Relaxed crystal structures

LuBiCd2O6 (R-3), relaxed in r2SCAN+rVV10:
{"group": "R-3", "cell": {"a": 5.69, "c": 14.417}, "sites": [["Lu", "3a", 0, 0, 0], ["Bi", "3b", 0, 0, 0.5], ["Cd", "6c", 0, 0, 0.2689], ["O", "18f", 0.0188, 0.3905, 0.2525]]}

CdHfS3 (R-3), relaxed in r2SCAN+rVV10:
{"group": "R-3", "cell": {"a": 6.508, "c": 17.787}, "sites": [["Cd", "6c", 0, 0, 0.3618], ["Hf", "6c", 0, 0, 0.1592], ["S", "18f", 0.3215, 0.0254, 0.2484]]}

CdAl2HfS6 (P-3m1), relaxed in r2SCAN+rVV10:
{"group": "P-3m1", "cell": {"a": 3.701, "c": 18.287}, "sites": [["Hf", "1a", 0, 0, 0], ["Cd", "1b", 0, 0, 0.5], ["Al", "2d", "1/3", "2/3", 0.2995], ["S", "2d", "1/3", "2/3", 0.0769], ["S", "2d", "2/3", "1/3", 0.2479], ["S", "2d", "1/3", "2/3", 0.4173]]}

LiCdI3 (P-3m1), relaxed in r2SCAN+rVV10:
{"group": "P-3m1", "cell": {"a": 4.397, "c": 20.744}, "sites": [["Cd", "1a", 0, 0, 0], ["Cd", "1b", 0, 0, 0.5], ["Li", "2d", "1/3", "2/3", 0.2702], ["I", "2d", "1/3", "2/3", 0.0797], ["I", "2d", "2/3", "1/3", 0.2482], ["I", "2d", "1/3", "2/3", 0.4206]]}

CuCdI3 (P-3m1), relaxed in r2SCAN+rVV10:
{"group": "P-3m1", "cell": {"a": 4.257, "c": 20.697}, "sites": [["Cd", "1a", 0, 0, 0], ["Cd", "1b", 0, 0, 0.5], ["Cu", "2d", "1/3", "2/3", 0.2845], ["I", "2d", "1/3", "2/3", 0.0829], ["I", "2d", "2/3", "1/3", 0.2511], ["I", "2d", "1/3", "2/3", 0.416]]}

SrCdHf2S6 (P-31m), relaxed in r2SCAN+rVV10:
{"group": "P-31m", "cell": {"a": 6.415, "c": 6.908}, "sites": [["Cd", "1a", 0, 0, 0], ["Sr", "1b", 0, 0, 0.5], ["Hf", "2c", "1/3", "2/3", 0], ["S", "6k", 0.3548, 0, 0.2141]]}

BaCdHf2Se6 (P-31m), relaxed in r2SCAN+rVV10:
{"group": "P-31m", "cell": {"a": 6.704, "c": 7.571}, "sites": [["Cd", "1a", 0, 0, 0], ["Ba", "1b", 0, 0, 0.5], ["Hf", "2c", "1/3", "2/3", 0], ["Se", "6k", 0.3559, 0, 0.2064]]}
